Relaxed structures from a DFT study of OH adsorbed on bare θ-TaN(0001), ending in Ta

They can include metastable forms and reference structures, such as a clean host or a free molecule. Learned potentials proposed many of the starting structures, and made any amorphous part.

A slab (HN36OTa48), relaxed in r2SCAN+rVV10 with the first 36 atoms held:
86
Lattice="10.1499 0 0 -5.0749 8.79 0 0 0 26" pbc="T T F"
Ta 0 0 5
Ta 5.075 0 5
Ta 2.537 1.465 5
Ta 7.612 1.465 5
Ta 0 2.93 5
Ta 5.075 2.93 5
Ta -2.537 4.395 5
Ta 2.537 4.395 5
Ta 0 5.86 5
Ta 5.075 5.86 5
Ta -2.537 7.325 5
Ta 2.537 7.325 5
N 3.383 0 6.44
N 8.458 0 6.44
N 0.846 1.465 6.44
N 5.921 1.465 6.44
N -1.692 2.93 6.44
N 3.383 2.93 6.44
N 0.846 4.395 6.44
N 5.921 4.395 6.44
N -1.692 5.86 6.44
N 3.383 5.86 6.44
N -4.229 7.325 6.44
N 0.846 7.325 6.44
Ta 0 0 7.88
Ta 5.075 0 7.88
Ta 2.537 1.465 7.88
Ta 7.612 1.465 7.88
Ta 0 2.93 7.88
Ta 5.075 2.93 7.88
Ta -2.537 4.395 7.88
Ta 2.537 4.395 7.88
Ta 0 5.86 7.88
Ta 5.075 5.86 7.88
Ta -2.537 7.325 7.88
Ta 2.537 7.325 7.88
N 0.844 1.466 9.323
N 5.919 1.463 9.323
N 3.383 2.929 9.324
N 8.457 2.93 9.323
N 0.845 4.395 9.323
N 5.922 4.394 9.323
N -1.692 5.859 9.328
N 3.385 5.859 9.323
N -4.228 7.324 9.323
N 0.845 7.323 9.323
N -1.693 8.788 9.323
N 3.383 8.789 9.324
Ta -0.001 0.002 10.767
Ta 2.535 1.467 10.767
Ta 7.61 1.463 10.767
Ta -0.003 2.934 10.769
Ta 5.074 2.927 10.767
Ta 2.539 4.396 10.767
Ta 7.612 4.394 10.773
Ta 0.001 5.86 10.773
Ta 5.08 5.86 10.769
Ta -2.538 7.326 10.773
Ta 2.54 7.324 10.767
Ta -0.002 8.786 10.769
N 3.377 0.005 12.181
N 0.842 1.467 12.178
N 5.918 1.46 12.178
N 3.382 2.929 12.181
N 8.452 2.922 12.181
N 0.853 4.396 12.181
N 5.917 4.386 12.181
N -1.692 5.859 12.213
N 3.387 5.858 12.178
N -4.232 7.332 12.181
N 0.854 7.322 12.181
N 3.383 8.788 12.181
Ta 5.09 0.025 13.64
Ta 2.539 1.456 13.644
Ta 7.616 1.469 13.645
Ta 0.015 2.899 13.641
Ta 5.077 2.935 13.645
Ta 2.529 4.39 13.645
Ta 7.593 4.361 13.645
Ta 0.04 5.86 13.643
Ta 5.041 5.857 13.641
Ta 2.529 7.322 13.644
Ta -2.557 7.359 13.643
Ta 5.075 8.78 13.645
O -1.704 5.839 14.968
H -1.703 5.841 15.931

A slab (HN36OTa48), relaxed in r2SCAN+rVV10 with the first 36 atoms held:
86
Lattice="10.1499 0 0 -5.0749 8.79 0 0 0 26" pbc="T T F"
Ta 0 0 5
Ta 5.075 0 5
Ta 2.537 1.465 5
Ta 7.612 1.465 5
Ta 0 2.93 5
Ta 5.075 2.93 5
Ta -2.537 4.395 5
Ta 2.537 4.395 5
Ta 0 5.86 5
Ta 5.075 5.86 5
Ta -2.537 7.325 5
Ta 2.537 7.325 5
N 3.383 0 6.44
N 8.458 0 6.44
N 0.846 1.465 6.44
N 5.921 1.465 6.44
N -1.692 2.93 6.44
N 3.383 2.93 6.44
N 0.846 4.395 6.44
N 5.921 4.395 6.44
N -1.692 5.86 6.44
N 3.383 5.86 6.44
N -4.229 7.325 6.44
N 0.846 7.325 6.44
Ta 0 0 7.88
Ta 5.075 0 7.88
Ta 2.537 1.465 7.88
Ta 7.612 1.465 7.88
Ta 0 2.93 7.88
Ta 5.075 2.93 7.88
Ta -2.537 4.395 7.88
Ta 2.537 4.395 7.88
Ta 0 5.86 7.88
Ta 5.075 5.86 7.88
Ta -2.537 7.325 7.88
Ta 2.537 7.325 7.88
N 8.456 0 9.324
N 0.843 1.465 9.324
N 5.92 1.464 9.321
N 3.383 2.929 9.321
N 8.457 2.931 9.324
N 0.847 4.394 9.324
N 5.921 4.396 9.326
N -1.692 5.857 9.325
N 3.385 5.859 9.324
N 0.847 7.323 9.324
N 5.919 7.323 9.325
N -1.693 8.788 9.321
Ta 10.148 0 10.768
Ta 2.535 1.464 10.764
Ta 7.608 1.469 10.769
Ta -0.002 2.931 10.77
Ta 5.073 2.927 10.765
Ta -2.535 4.396 10.775
Ta 2.543 4.394 10.769
Ta 0.001 5.858 10.768
Ta 5.075 5.862 10.775
Ta -2.539 7.323 10.769
Ta 2.539 7.324 10.77
Ta 0 8.788 10.764
N 3.39 0.013 12.165
N 8.453 0.005 12.18
N 0.838 1.463 12.177
N 5.915 1.454 12.171
N -1.694 2.938 12.192
N 3.377 2.92 12.171
N 0.853 4.393 12.18
N 5.919 4.392 12.188
N -1.691 5.854 12.191
N 3.392 5.862 12.192
N 0.848 7.318 12.177
N 5.915 7.322 12.19
Ta 10.138 0.014 13.641
Ta 7.618 1.433 13.638
Ta 2.524 1.451 13.639
Ta -0.023 2.935 13.65
Ta 2.507 4.383 13.639
Ta 0.019 5.857 13.641
Ta 2.553 7.307 13.649
Ta -2.516 7.362 13.626
Ta -0.006 8.772 13.639
Ta 5.061 2.905 13.655
Ta 7.6 4.399 13.676
Ta 5.084 5.851 13.676
H -3.27 6.059 14.678
O 5.83 4.235 14.854

A slab (HN36OTa48), relaxed in r2SCAN+rVV10 with the first 36 atoms held:
86
Lattice="10.1499 0 0 -5.0749 8.79 0 0 0 26" pbc="T T F"
Ta 0 0 5
Ta 5.075 0 5
Ta 2.537 1.465 5
Ta 7.612 1.465 5
Ta 0 2.93 5
Ta 5.075 2.93 5
Ta -2.537 4.395 5
Ta 2.537 4.395 5
Ta 0 5.86 5
Ta 5.075 5.86 5
Ta -2.537 7.325 5
Ta 2.537 7.325 5
N 3.383 0 6.44
N 8.458 0 6.44
N 0.846 1.465 6.44
N 5.921 1.465 6.44
N -1.692 2.93 6.44
N 3.383 2.93 6.44
N 0.846 4.395 6.44
N 5.921 4.395 6.44
N -1.692 5.86 6.44
N 3.383 5.86 6.44
N -4.229 7.325 6.44
N 0.846 7.325 6.44
Ta 0 0 7.88
Ta 5.075 0 7.88
Ta 2.537 1.465 7.88
Ta 7.612 1.465 7.88
Ta 0 2.93 7.88
Ta 5.075 2.93 7.88
Ta -2.537 4.395 7.88
Ta 2.537 4.395 7.88
Ta 0 5.86 7.88
Ta 5.075 5.86 7.88
Ta -2.537 7.325 7.88
Ta 2.537 7.325 7.88
N 8.458 -0.001 9.325
N 0.844 1.466 9.323
N 5.919 1.463 9.324
N 3.382 2.929 9.324
N 8.456 2.93 9.323
N 0.845 4.395 9.323
N 5.921 4.394 9.323
N -1.692 5.859 9.325
N 3.385 5.859 9.323
N -4.229 7.324 9.324
N 0.847 7.323 9.322
N -1.694 8.789 9.322
Ta 0 0.001 10.77
Ta 2.535 1.466 10.767
Ta 7.61 1.464 10.768
Ta -0.004 2.935 10.769
Ta 5.073 2.927 10.768
Ta 2.538 4.394 10.768
Ta 7.61 4.392 10.769
Ta 0.004 5.861 10.769
Ta 5.08 5.86 10.771
Ta -2.539 7.328 10.769
Ta 2.541 7.324 10.768
Ta -0.002 8.785 10.767
N 3.381 0.002 12.179
N 8.455 0.002 12.181
N 0.841 1.474 12.182
N 5.917 1.459 12.179
N 3.38 2.925 12.181
N 8.45 2.927 12.18
N 0.849 4.402 12.181
N 5.92 4.384 12.181
N -1.685 5.859 12.183
N 3.386 5.855 12.182
N -4.224 7.331 12.192
N 0.852 7.32 12.181
Ta 5.082 0.022 13.633
Ta 10.139 0.011 13.64
Ta 2.543 1.463 13.642
Ta 7.619 1.463 13.647
Ta 0.014 2.895 13.639
Ta 5.071 2.931 13.647
Ta 2.529 4.395 13.648
Ta 5.031 5.829 13.633
Ta -2.507 7.321 13.649
Ta 2.524 7.325 13.647
Ta -2.535 4.392 13.665
Ta -0.001 5.866 13.665
H 5.898 7.315 14.735
O -1.703 5.822 14.832

A slab (HN36OTa48), relaxed in rev-vdW-DF2 with the first 36 atoms held:
86
Lattice="10.1844 0 0 -5.0922 8.8199 0 0 0 26.0884" pbc="T T F"
Ta 0 0 5.017
Ta 5.092 0 5.017
Ta 2.546 1.47 5.017
Ta 7.638 1.47 5.017
Ta 0 2.94 5.017
Ta 5.092 2.94 5.017
Ta -2.546 4.41 5.017
Ta 2.546 4.41 5.017
Ta 0 5.88 5.017
Ta 5.092 5.88 5.017
Ta -2.546 7.35 5.017
Ta 2.546 7.35 5.017
N 3.394 0 6.462
N 8.487 0 6.462
N 0.849 1.47 6.462
N 5.941 1.47 6.462
N -1.698 2.94 6.462
N 3.395 2.94 6.462
N 0.849 4.41 6.462
N 5.941 4.41 6.462
N -1.698 5.88 6.462
N 3.394 5.88 6.462
N -4.243 7.35 6.462
N 0.849 7.35 6.462
Ta 0 0 7.907
Ta 5.092 0 7.907
Ta 2.546 1.47 7.907
Ta 7.638 1.47 7.907
Ta 0 2.94 7.907
Ta 5.092 2.94 7.907
Ta -2.546 4.41 7.907
Ta 2.546 4.41 7.907
Ta 0 5.88 7.907
Ta 5.092 5.88 7.907
Ta -2.546 7.35 7.907
Ta 2.546 7.35 7.907
N 8.487 -0.001 9.356
N 0.847 1.471 9.355
N 5.94 1.468 9.356
N -1.699 2.941 9.355
N 3.394 2.94 9.356
N 0.848 4.411 9.355
N 5.942 4.409 9.355
N -1.698 5.88 9.359
N 3.396 5.879 9.355
N -4.242 7.349 9.355
N 0.848 7.348 9.355
N -1.699 8.818 9.355
Ta -0.001 0.002 10.803
Ta 2.544 1.472 10.803
Ta 7.636 1.468 10.804
Ta -0.003 2.944 10.805
Ta 5.092 2.937 10.804
Ta 2.548 4.41 10.803
Ta 7.638 4.409 10.808
Ta 0.001 5.88 10.808
Ta 5.097 5.88 10.805
Ta 2.549 7.349 10.803
Ta -2.546 7.351 10.808
Ta -0.003 8.816 10.805
N 3.389 0.005 12.223
N 0.845 1.472 12.221
N 5.939 1.466 12.221
N 3.393 2.939 12.223
N 8.482 2.933 12.224
N 0.855 4.411 12.223
N 5.938 4.402 12.224
N 3.398 5.878 12.221
N 0.856 7.348 12.223
N -4.246 7.356 12.223
N 3.395 8.818 12.223
N -1.698 5.879 12.252
Ta 5.107 0.026 13.683
Ta 2.549 1.461 13.687
Ta 7.642 1.474 13.688
Ta 0.015 2.909 13.683
Ta 5.094 2.946 13.688
Ta 2.537 4.406 13.688
Ta 7.618 4.376 13.686
Ta 0.04 5.88 13.685
Ta 5.058 5.878 13.683
Ta 2.537 7.348 13.687
Ta -2.566 7.384 13.685
Ta 5.093 8.81 13.688
O -1.708 5.862 15.019
H -1.707 5.863 15.993

A slab (HN36OTa48), relaxed in vdW-DF2 with the first 36 atoms held:
86
Lattice="10.427 0 0 -5.2135 9.03 0 0 0 26.7098" pbc="T T F"
Ta 0 0 5.136
Ta 5.214 0 5.136
Ta 2.606 1.505 5.136
Ta 7.82 1.505 5.136
Ta 0 3.01 5.136
Ta 5.214 3.01 5.136
Ta -2.606 4.515 5.136
Ta 2.606 4.515 5.136
Ta 0 6.02 5.136
Ta 5.213 6.02 5.136
Ta -2.606 7.525 5.136
Ta 2.606 7.525 5.136
N 3.475 0 6.616
N 8.689 0 6.616
N 0.869 1.505 6.616
N 6.083 1.505 6.616
N -1.738 3.01 6.616
N 3.475 3.01 6.616
N 0.869 4.515 6.616
N 6.083 4.515 6.616
N -1.738 6.02 6.616
N 3.475 6.02 6.616
N -4.345 7.525 6.616
N 0.869 7.525 6.616
Ta 0 0 8.095
Ta 5.214 0 8.095
Ta 2.606 1.505 8.095
Ta 7.82 1.505 8.095
Ta 0 3.01 8.095
Ta 5.214 3.01 8.095
Ta -2.606 4.515 8.095
Ta 2.606 4.515 8.095
Ta 0 6.02 8.095
Ta 5.213 6.02 8.095
Ta -2.606 7.525 8.095
Ta 2.606 7.525 8.095
N 8.689 -0.001 9.578
N 0.867 1.506 9.578
N 6.081 1.502 9.578
N -1.739 3.011 9.578
N 3.475 3.009 9.578
N 0.868 4.516 9.578
N 6.084 4.514 9.578
N -1.738 6.019 9.582
N 3.478 6.019 9.578
N -4.343 7.524 9.577
N 0.868 7.523 9.577
N -1.739 9.028 9.577
Ta -0.001 0.003 11.061
Ta 2.604 1.507 11.061
Ta 7.817 1.502 11.061
Ta -0.003 3.015 11.064
Ta 5.213 3.006 11.061
Ta -2.607 4.514 11.068
Ta 2.61 4.516 11.061
Ta 0.001 6.02 11.067
Ta 5.22 6.02 11.064
Ta -2.607 7.526 11.067
Ta 2.61 7.524 11.061
Ta -0.003 9.024 11.064
N 3.465 0.004 12.507
N 0.864 1.51 12.502
N 6.078 1.498 12.503
N 3.474 3.009 12.505
N 8.679 3.003 12.507
N 0.878 4.519 12.506
N 6.081 4.502 12.507
N -1.739 6.019 12.543
N 3.482 6.018 12.502
N -4.345 7.535 12.506
N 0.878 7.518 12.507
N 3.476 9.028 12.505
Ta 5.232 0.032 14.016
Ta 2.61 1.494 14.019
Ta 7.825 1.51 14.02
Ta 0.019 2.971 14.017
Ta 5.215 3.017 14.02
Ta 2.596 4.51 14.02
Ta 7.794 4.469 14.021
Ta 0.052 6.019 14.02
Ta 5.17 6.017 14.017
Ta 2.595 7.522 14.019
Ta -2.633 7.57 14.02
Ta 5.214 9.018 14.02
O -1.748 6.002 15.377
H -1.748 6.003 16.348

A slab (HN36OTa48), relaxed in RPBE with the first 36 atoms held:
86
Lattice="10.2676 0 0 -5.1338 8.892 0 0 0 26.3016" pbc="T T F"
Ta 0 0 5.058
Ta 5.134 0 5.058
Ta 2.566 1.482 5.058
Ta 7.7 1.482 5.058
Ta 0 2.964 5.058
Ta 5.134 2.964 5.058
Ta -2.566 4.446 5.058
Ta 2.566 4.446 5.058
Ta 0 5.928 5.058
Ta 5.134 5.928 5.058
Ta -2.566 7.41 5.058
Ta 2.566 7.41 5.058
N 3.422 0 6.515
N 8.556 0 6.515
N 0.856 1.482 6.515
N 5.99 1.482 6.515
N -1.712 2.964 6.515
N 3.422 2.964 6.515
N 0.856 4.446 6.515
N 5.99 4.446 6.515
N -1.712 5.928 6.515
N 3.422 5.928 6.515
N -4.278 7.41 6.515
N 0.856 7.41 6.515
Ta 0 0 7.971
Ta 5.134 0 7.971
Ta 2.566 1.482 7.971
Ta 7.7 1.482 7.971
Ta 0 2.964 7.971
Ta 5.134 2.964 7.971
Ta -2.566 4.446 7.971
Ta 2.566 4.446 7.971
Ta 0 5.928 7.971
Ta 5.134 5.928 7.971
Ta -2.566 7.41 7.971
Ta 2.566 7.41 7.971
N 0.854 1.483 9.431
N 5.988 1.48 9.432
N 3.422 2.963 9.432
N 8.555 2.964 9.431
N 0.854 4.447 9.431
N 5.991 4.445 9.431
N -1.712 5.927 9.436
N 3.424 5.927 9.431
N -4.277 7.409 9.431
N 0.855 7.408 9.431
N -1.713 8.89 9.431
N 3.422 8.891 9.432
Ta -0.001 0.002 10.891
Ta 2.564 1.484 10.891
Ta 7.698 1.48 10.891
Ta -0.003 2.969 10.894
Ta 5.133 2.961 10.891
Ta 2.569 4.447 10.891
Ta 7.7 4.445 10.898
Ta 0.001 5.928 10.897
Ta 5.139 5.928 10.894
Ta -2.567 7.411 10.897
Ta 2.57 7.409 10.891
Ta -0.003 8.887 10.893
N 3.416 0.005 12.321
N 0.851 1.485 12.318
N 5.986 1.476 12.318
N 3.421 2.963 12.32
N 8.549 2.956 12.322
N 0.863 4.448 12.321
N 5.986 4.436 12.322
N 3.427 5.926 12.318
N -4.28 7.417 12.321
N 0.864 7.407 12.321
N 3.423 8.89 12.32
N -1.712 5.927 12.354
Ta 5.15 0.027 13.792
Ta 2.57 1.473 13.797
Ta 7.705 1.486 13.798
Ta 0.016 2.931 13.793
Ta 5.136 2.969 13.798
Ta 2.558 4.441 13.797
Ta 7.679 4.408 13.799
Ta 0.044 5.928 13.798
Ta 5.097 5.925 13.793
Ta -2.589 7.448 13.798
Ta 2.558 7.408 13.797
Ta 5.134 8.882 13.797
O -1.723 5.908 15.155
H -1.722 5.909 16.125

A slab (HN36OTa48), relaxed in rev-vdW-DF2 with the first 36 atoms held:
86
Lattice="10.1844 0 0 -5.0922 8.8199 0 0 0 26.0884" pbc="T T F"
Ta 0 0 5.017
Ta 5.092 0 5.017
Ta 2.546 1.47 5.017
Ta 7.638 1.47 5.017
Ta 0 2.94 5.017
Ta 5.092 2.94 5.017
Ta -2.546 4.41 5.017
Ta 2.546 4.41 5.017
Ta 0 5.88 5.017
Ta 5.092 5.88 5.017
Ta -2.546 7.35 5.017
Ta 2.546 7.35 5.017
N 3.394 0 6.462
N 8.487 0 6.462
N 0.849 1.47 6.462
N 5.941 1.47 6.462
N -1.698 2.94 6.462
N 3.395 2.94 6.462
N 0.849 4.41 6.462
N 5.941 4.41 6.462
N -1.698 5.88 6.462
N 3.394 5.88 6.462
N -4.243 7.35 6.462
N 0.849 7.35 6.462
Ta 0 0 7.907
Ta 5.092 0 7.907
Ta 2.546 1.47 7.907
Ta 7.638 1.47 7.907
Ta 0 2.94 7.907
Ta 5.092 2.94 7.907
Ta -2.546 4.41 7.907
Ta 2.546 4.41 7.907
Ta 0 5.88 7.907
Ta 5.092 5.88 7.907
Ta -2.546 7.35 7.907
Ta 2.546 7.35 7.907
N 3.393 -0.001 9.354
N 8.487 0 9.357
N 0.847 1.471 9.355
N 5.94 1.468 9.356
N 3.394 2.939 9.357
N 8.485 2.94 9.355
N 0.848 4.41 9.355
N 5.941 4.409 9.355
N -1.698 5.88 9.356
N 3.396 5.879 9.356
N -4.243 7.35 9.356
N 0.85 7.348 9.354
Ta 0 0.001 10.806
Ta 2.544 1.471 10.804
Ta 7.636 1.47 10.805
Ta -0.004 2.945 10.805
Ta 5.091 2.937 10.805
Ta 2.547 4.409 10.805
Ta 7.635 4.407 10.804
Ta 0.005 5.881 10.804
Ta 5.097 5.88 10.808
Ta 2.55 7.35 10.805
Ta -2.547 7.354 10.804
Ta -0.001 8.815 10.804
N 3.393 0.001 12.222
N 8.484 0.003 12.224
N 0.844 1.478 12.224
N 5.938 1.465 12.221
N 3.391 2.936 12.223
N 8.48 2.938 12.222
N 0.851 4.417 12.222
N 5.941 4.4 12.224
N -1.691 5.879 12.224
N 3.396 5.875 12.225
N 0.855 7.345 12.223
N -4.238 7.355 12.233
Ta 5.102 0.023 13.677
Ta 10.175 0.01 13.683
Ta 2.552 1.465 13.686
Ta 7.646 1.471 13.69
Ta 0.014 2.906 13.681
Ta 5.09 2.944 13.691
Ta -2.543 4.408 13.702
Ta 2.538 4.409 13.691
Ta 0 5.884 13.703
Ta 5.047 5.851 13.676
Ta -2.517 7.346 13.688
Ta 2.531 7.35 13.69
H 5.914 7.342 14.789
O -1.705 5.846 14.884

A slab (HN36OTa48), relaxed in vdW-DF2 with the first 36 atoms held:
86
Lattice="10.427 0 0 -5.2135 9.03 0 0 0 26.7098" pbc="T T F"
Ta 0 0 5.136
Ta 5.214 0 5.136
Ta 2.606 1.505 5.136
Ta 7.82 1.505 5.136
Ta 0 3.01 5.136
Ta 5.214 3.01 5.136
Ta -2.606 4.515 5.136
Ta 2.606 4.515 5.136
Ta 0 6.02 5.136
Ta 5.213 6.02 5.136
Ta -2.606 7.525 5.136
Ta 2.606 7.525 5.136
N 3.475 0 6.616
N 8.689 0 6.616
N 0.869 1.505 6.616
N 6.083 1.505 6.616
N -1.738 3.01 6.616
N 3.475 3.01 6.616
N 0.869 4.515 6.616
N 6.083 4.515 6.616
N -1.738 6.02 6.616
N 3.475 6.02 6.616
N -4.345 7.525 6.616
N 0.869 7.525 6.616
Ta 0 0 8.095
Ta 5.214 0 8.095
Ta 2.606 1.505 8.095
Ta 7.82 1.505 8.095
Ta 0 3.01 8.095
Ta 5.214 3.01 8.095
Ta -2.606 4.515 8.095
Ta 2.606 4.515 8.095
Ta 0 6.02 8.095
Ta 5.213 6.02 8.095
Ta -2.606 7.525 8.095
Ta 2.606 7.525 8.095
N 8.689 -0.001 9.579
N 0.867 1.506 9.578
N 6.081 1.503 9.578
N 3.475 3.009 9.579
N 8.687 3.01 9.577
N 0.868 4.515 9.577
N 6.083 4.514 9.578
N -1.738 6.02 9.578
N 3.478 6.019 9.578
N -4.344 7.525 9.578
N 0.87 7.523 9.577
N -1.74 9.029 9.576
Ta 0 0.002 11.064
Ta 2.603 1.506 11.061
Ta 7.817 1.504 11.063
Ta -0.005 3.017 11.065
Ta 5.211 3.006 11.063
Ta 2.608 4.514 11.063
Ta 7.817 4.513 11.063
Ta 0.005 6.021 11.063
Ta 5.22 6.02 11.066
Ta -2.608 7.529 11.062
Ta 2.612 7.524 11.063
Ta -0.001 9.024 11.062
N 3.471 -0.001 12.506
N 8.688 0.004 12.508
N 0.861 1.514 12.507
N 6.078 1.497 12.505
N 3.472 3.004 12.506
N 8.677 3.008 12.506
N 0.873 4.525 12.506
N 6.082 4.502 12.508
N -1.731 6.022 12.509
N 3.481 6.012 12.508
N -4.337 7.534 12.515
N 0.878 7.516 12.506
Ta 5.223 0.028 14.008
Ta 10.416 0.009 14.016
Ta 2.616 1.504 14.018
Ta 7.83 1.502 14.023
Ta 0.019 2.963 14.014
Ta 5.21 3.016 14.024
Ta 2.596 4.515 14.025
Ta 7.821 4.505 14.039
Ta 0.003 6.025 14.039
Ta 5.157 5.987 14.008
Ta -2.575 7.525 14.022
Ta 2.585 7.526 14.023
H 6.053 7.508 15.114
O -1.751 5.981 15.226

A slab (HN36OTa48), relaxed in RPBE with the first 36 atoms held:
86
Lattice="10.2676 0 0 -5.1338 8.892 0 0 0 26.3016" pbc="T T F"
Ta 0 0 5.058
Ta 5.134 0 5.058
Ta 2.566 1.482 5.058
Ta 7.7 1.482 5.058
Ta 0 2.964 5.058
Ta 5.134 2.964 5.058
Ta -2.566 4.446 5.058
Ta 2.566 4.446 5.058
Ta 0 5.928 5.058
Ta 5.134 5.928 5.058
Ta -2.566 7.41 5.058
Ta 2.566 7.41 5.058
N 3.422 0 6.515
N 8.556 0 6.515
N 0.856 1.482 6.515
N 5.99 1.482 6.515
N -1.712 2.964 6.515
N 3.422 2.964 6.515
N 0.856 4.446 6.515
N 5.99 4.446 6.515
N -1.712 5.928 6.515
N 3.422 5.928 6.515
N -4.278 7.41 6.515
N 0.856 7.41 6.515
Ta 0 0 7.971
Ta 5.134 0 7.971
Ta 2.566 1.482 7.971
Ta 7.7 1.482 7.971
Ta 0 2.964 7.971
Ta 5.134 2.964 7.971
Ta -2.566 4.446 7.971
Ta 2.566 4.446 7.971
Ta 0 5.928 7.971
Ta 5.134 5.928 7.971
Ta -2.566 7.41 7.971
Ta 2.566 7.41 7.971
N 8.556 -0.001 9.433
N 0.854 1.482 9.431
N 5.988 1.48 9.432
N 3.422 2.963 9.433
N 8.554 2.964 9.431
N 0.855 4.446 9.431
N 5.989 4.445 9.431
N -1.712 5.928 9.433
N 3.424 5.927 9.432
N -4.278 7.409 9.432
N 0.857 7.408 9.431
N -1.713 8.891 9.43
Ta 0 0.001 10.894
Ta 2.564 1.483 10.891
Ta 7.698 1.482 10.892
Ta -0.004 2.97 10.894
Ta 5.132 2.961 10.893
Ta 2.568 4.445 10.893
Ta 7.698 4.443 10.894
Ta 0.004 5.929 10.893
Ta 5.139 5.928 10.896
Ta -2.568 7.414 10.893
Ta 2.571 7.41 10.893
Ta -0.001 8.887 10.892
N 3.42 0.002 12.32
N 8.553 0.002 12.321
N 0.85 1.49 12.321
N 5.986 1.476 12.318
N 3.419 2.959 12.321
N 8.548 2.961 12.32
N 5.989 4.435 12.322
N 0.859 4.453 12.32
N -1.705 5.928 12.323
N 3.424 5.923 12.322
N -4.273 7.415 12.331
N 0.862 7.405 12.321
Ta 5.143 0.025 13.786
Ta 10.257 0.01 13.792
Ta 2.574 1.479 13.795
Ta 7.709 1.481 13.8
Ta 0.016 2.925 13.791
Ta 5.13 2.968 13.8
Ta -2.563 4.444 13.817
Ta 2.558 4.445 13.8
Ta -0.002 5.933 13.817
Ta 5.085 5.899 13.785
Ta -2.537 7.404 13.803
Ta 2.551 7.41 13.799
H 5.96 7.402 14.896
O -1.721 5.89 15.012
